Relaxed structures: P-421m BaS3(101) on C2/c ZrMo2O8(20-1)

2 cells of BaS3(101) on 2 of ZrMo2O8(20-1), with [10-1] along [010]; the film is strained by −2.2% and −4.7% in the plane and +3.2% along its normal. The learned potential PET-MAD placed the film on the substrate, for up to three pairs of terminations. DFT then relaxed up to 6 Å on each side of the interface, with the rest of the substrate held and the rest of the film rigid, and the same atoms of each slab alone.

The interface (24 Ba, 28 Mo, 112 O, 72 S and 14 Zr atoms), relaxed in r2SCAN+rVV10:
250
Lattice="4.0377 6.7347 0 -11.2331 6.7347 0 0 0 56" pbc="T T F"
O 0.929 1.634 6.887
O -2.669 8.368 6.887
O -3.656 4.65 7.435
O -7.254 11.385 7.435
O -6.684 5.08 7.697
O 0.951 5.08 7.697
O -4.671 7.061 8.174
O 2.964 7.061 8.174
Mo -4.915 5.354 8.351
Mo 2.72 5.354 8.351
Mo 0.837 1.684 8.563
Mo -2.761 8.419 8.563
Zr -8.378 5.107 8.785
Zr -0.742 5.107 8.785
O -0.651 3.045 8.896
O -4.249 9.779 8.896
O -9.165 9.531 8.985
O -1.53 9.531 8.985
O -9.678 6.686 9.132
O -2.042 6.686 9.132
O -4.365 5.142 10.072
O -7.055 5.867 10.091
O 0.58 5.867 10.091
O -7.963 11.877 10.072
O -2.932 1.836 10.503
O -6.53 8.571 10.503
O -0.061 1.362 10.564
O -1.761 4.481 10.562
O -3.658 8.096 10.564
O -5.359 11.216 10.562
Mo -1.479 2.631 10.811
Mo -5.077 9.365 10.811
Zr -3.094 6.199 11.294
Zr -6.691 12.933 11.294
Mo -6.891 6.066 11.886
Mo 0.744 6.066 11.886
O -8.758 6.742 11.973
O -1.123 6.742 11.973
O -5.143 6.571 12.179
O 2.492 6.571 12.179
O -7.035 4.526 12.513
O 0.6 4.526 12.513
O -1.344 2.558 12.58
O -4.942 9.292 12.58
O -3.269 4.685 12.752
O -6.867 11.42 12.752
O -10.679 7.452 13.303
O -3.044 7.452 13.303
O -8.778 9.536 13.26
O -1.143 9.536 13.26
O -7.048 7.287 13.454
O 0.587 7.287 13.454
Mo -8.917 7.91 13.688
Mo -1.282 7.91 13.688
Zr -1.486 1.076 14.102
Zr -5.084 7.811 14.102
Mo -3.19 4.477 14.516
Mo -6.788 11.211 14.516
O -4.621 5.831 14.75
O 3.015 5.831 14.75
O -2.764 2.706 14.9
O -1.821 5.365 14.944
O -6.362 9.441 14.9
O -5.419 12.1 14.944
O -0.185 1.964 15.516
O -8.696 7.939 15.452
O -1.06 7.939 15.452
O -3.783 8.699 15.516
O -7.06 4.537 16.024
O 0.575 4.537 16.024
O -6.117 7.196 16.068
O 1.519 7.196 16.068
O -4.261 4.071 16.218
O -7.858 10.806 16.218
Mo -5.691 5.426 16.453
Mo 1.944 5.426 16.453
Zr -7.395 8.827 16.866
Zr 0.241 8.827 16.866
Mo 0.036 1.992 17.28
Mo -3.562 8.727 17.28
O -1.833 2.616 17.514
O -5.43 9.35 17.514
O -0.103 0.366 17.708
O -3.7 7.101 17.708
O -9.435 9.185 17.665
O -1.8 9.185 17.665
O -5.612 5.217 18.216
O 2.024 5.217 18.216
O -7.565 7.261 18.28
O 0.07 7.261 18.28
O -3.742 3.292 18.832
O -1.841 5.377 18.789
O -7.34 10.027 18.832
O -5.439 12.112 18.789
O -0.111 3.127 18.983
O -3.709 9.862 18.983
Mo -1.98 3.751 19.217
Mo -5.577 10.486 19.217
Zr -5.782 3.651 19.631
Zr 1.853 3.651 19.631
Mo -7.486 7.052 20.044
Mo 0.15 7.052 20.044
O -8.916 8.406 20.279
O -1.281 8.406 20.279
O -7.06 5.282 20.429
O 0.576 5.282 20.429
O -6.117 7.941 20.473
O 1.519 7.941 20.473
O -1.789 3.802 20.991
O -5.335 10.492 20.967
O -0.116 0.357 21.116
O -4.466 4.532 21.095
O -8.174 11.256 21.125
O 0.728 2.996 21.586
O -2.734 9.794 21.574
O -8.615 6.624 21.718
O -3.726 7.138 21.67
O -0.912 6.649 21.789
Mo -10.106 7.938 21.841
Mo -2.318 8.017 21.968
Zr -4.026 11.431 22.338
Zr -0.525 4.585 22.484
Mo -4.296 4.643 22.855
Mo -8.032 11.087 22.882
O -6.106 5.213 23.076
O -8.134 9.418 23.096
O -6.222 11.571 23.097
O 1.393 5.09 23.201
O -4.293 3.034 23.34
O -2.526 5.164 23.31
O -10.357 7.632 23.625
O -2.15 7.978 23.766
O -4.194 9.888 23.761
O -0.768 3.076 23.858
O -8.1 5.937 24.257
O -6.13 7.983 24.38
O -4.43 5.78 24.696
O -8.015 12.061 24.707
O -0.513 5.889 24.815
Mo -6.324 6.385 24.873
Zr -6.043 12.612 24.946
Zr -2.524 6.463 25.06
Mo 1.355 5.913 25.199
Mo 0.098 2.346 25.325
O 1.506 3.293 25.279
O 1.733 7.606 25.291
Mo -3.91 9.879 25.501
O -6.452 3.962 25.693
O -3.607 8.177 25.968
O -10.556 7.401 26.115
O -5.231 11.051 26.099
O -6.597 6.503 26.564
O -0.766 3.01 26.669
O 1.381 5.416 26.808
S -2.894 5.553 27.443
S -8.188 9.265 27.569
Ba -3.142 2.397 27.665
Ba -8.765 6.319 28.369
S -0.642 0.839 28.884
S -6.243 4.362 29.007
S -5.183 9.871 29.015
S 0.049 6.505 29.099
S -1.726 5.541 29.211
S -1.886 9.069 29.208
S -7.078 9.107 29.274
S -7.621 12.321 29.31
Ba 1.103 3.703 29.749
Ba -4.47 7.098 29.984
S -1.534 1.988 30.361
S -6.985 5.315 30.687
S -3.885 4.217 31.349
S -9.531 7.618 31.263
Ba -5.895 11.282 31.847
Ba -0.261 7.974 31.891
S -0.732 4.803 32.541
S 2.296 5.949 32.581
S -6.366 8.187 32.587
S -3.297 9.287 32.612
S -3.114 7.247 32.915
S -8.255 7.406 32.882
S -8.757 10.641 32.85
S -2.607 4.047 32.954
Ba 0.007 1.991 33.692
Ba -5.61 5.358 33.692
S 1.521 6.939 34.225
S -4.096 10.306 34.225
S -0.935 9.204 34.946
S -6.552 12.571 34.946
Ba -1.33 6.131 35.483
Ba -6.946 9.498 35.483
S -1.811 2.994 36.251
S 1.24 4.104 36.298
S -7.428 6.361 36.251
S -4.377 7.471 36.298
S -3.699 2.224 36.552
S -4.16 5.439 36.603
S -9.315 5.592 36.552
S -9.776 8.806 36.603
Ba 2.959 6.916 37.368
Ba -2.657 10.283 37.368
S 0.436 5.129 37.901
S -5.181 8.496 37.901
S -2.02 7.394 38.622
S -7.637 10.761 38.622
Ba -2.415 4.321 39.158
Ba -8.031 7.688 39.158
S 1.142 7.919 39.927
S -4.475 11.286 39.927
S 0.155 2.294 39.973
S -5.462 5.662 39.973
S -0.746 7.149 40.228
S -6.362 10.517 40.228
S -5.245 3.629 40.279
S -10.861 6.996 40.279
Ba 1.874 5.106 41.044
Ba -3.742 8.473 41.044
S -0.649 3.319 41.576
S -6.266 6.687 41.576
S -3.105 5.584 42.297
S -8.722 8.951 42.297
Ba -3.5 2.511 42.834
Ba -9.117 5.879 42.834
S 0.057 6.109 43.602
S 3.128 7.227 43.64
S -5.56 9.476 43.602
S -2.489 10.594 43.64
S -1.836 5.337 43.909
S -2.309 8.558 43.948
S -7.453 8.704 43.909
S -7.925 11.925 43.948
Ba 0.813 3.319 44.728
Ba -4.803 6.686 44.728
S -1.72 1.518 45.239
S -7.336 4.886 45.239
S -4.17 3.701 45.904
S -9.787 7.068 45.904
Ba -0.569 7.338 46.536
Ba -6.185 10.706 46.536
S -1.074 4.315 47.338
S -6.69 7.683 47.338
S 2.013 5.527 47.36
S -3.604 8.895 47.36
S -2.96 3.552 47.578
S -8.577 6.919 47.578
S -3.404 6.857 47.695
S -9.02 10.224 47.695
Ba -0.302 1.501 48.148
Ba -5.919 4.868 48.148
S 1.297 6.533 49.016
S -4.32 9.901 49.016

The strained slab of P-421m BaS3(101) alone (24 Ba and 72 S atoms), relaxed in r2SCAN+rVV10:
96
Lattice="4.0377 6.7347 0 -11.2331 6.7347 0 0 0 34.56" pbc="T T F"
S -2.938 5.98 6.551
S -8.555 9.348 6.551
Ba -3.286 3.035 7.407
Ba -8.903 6.402 7.407
S 0.185 6.612 7.858
S -5.431 9.98 7.857
S -0.721 1.07 7.985
S -6.338 4.437 7.984
S -1.713 5.851 8.21
S -2.092 9.141 8.224
S -7.33 9.219 8.209
S -7.708 12.508 8.224
Ba 1.083 3.895 9.001
Ba -4.533 7.262 9
S -1.445 2.059 9.653
S -7.062 5.427 9.652
S -3.965 4.287 10.316
S -9.581 7.654 10.316
Ba -0.337 7.942 10.824
Ba -5.954 11.31 10.824
S -0.802 4.862 11.609
S 2.259 5.967 11.629
S -6.418 8.23 11.609
S -3.357 9.335 11.629
S -2.681 4.061 11.921
S -3.17 7.297 11.931
S -8.298 7.428 11.921
S -8.787 10.664 11.931
Ba -0.053 2.03 12.712
Ba -5.67 5.397 12.712
S 1.461 6.978 13.245
S -4.156 10.345 13.245
S -0.995 9.243 13.966
S -6.612 12.61 13.966
Ba -1.39 6.17 14.503
Ba -7.006 9.537 14.503
S -1.871 3.033 15.271
S 1.18 4.143 15.318
S -7.488 6.401 15.271
S -4.437 7.511 15.318
S -3.759 2.264 15.572
S -4.22 5.478 15.623
S -9.375 5.631 15.572
S -9.836 8.845 15.623
Ba 2.899 6.955 16.388
Ba -2.717 10.322 16.388
S 0.376 5.168 16.921
S -5.241 8.536 16.921
S -2.08 7.433 17.642
S -7.697 10.8 17.642
Ba -2.475 4.36 18.178
Ba -8.091 7.728 18.178
S 1.082 7.958 18.947
S -4.535 11.326 18.947
S 0.095 2.334 18.993
S -5.522 5.701 18.993
S -0.806 7.188 19.248
S -6.422 10.556 19.248
S -5.305 3.668 19.299
S -10.921 7.035 19.299
Ba 1.814 5.145 20.064
Ba -3.802 8.513 20.064
S -0.709 3.359 20.597
S -6.326 6.726 20.597
S -3.165 5.623 21.317
S -8.782 8.991 21.317
Ba -3.56 2.55 21.854
Ba -9.177 5.918 21.854
S -0.003 6.149 22.623
S -5.62 9.516 22.623
S 3.068 7.266 22.66
S -2.549 10.633 22.66
S -1.896 5.376 22.929
S -7.513 8.744 22.929
S -2.369 8.597 22.969
S -7.985 11.964 22.969
Ba 0.753 3.358 23.749
Ba -4.863 6.725 23.749
S -1.78 1.558 24.259
S -7.396 4.925 24.259
S -4.23 3.74 24.924
S -9.847 7.107 24.924
Ba -0.629 7.377 25.556
Ba -6.245 10.745 25.556
S -1.134 4.354 26.358
S 1.953 5.567 26.38
S -6.75 7.722 26.358
S -3.664 8.934 26.38
S -3.02 3.591 26.598
S -8.637 6.958 26.598
S -3.464 6.896 26.716
S -9.08 10.264 26.716
Ba -0.362 1.54 27.168
Ba -5.979 4.908 27.168
S 1.237 6.572 28.036
S -4.38 9.94 28.036
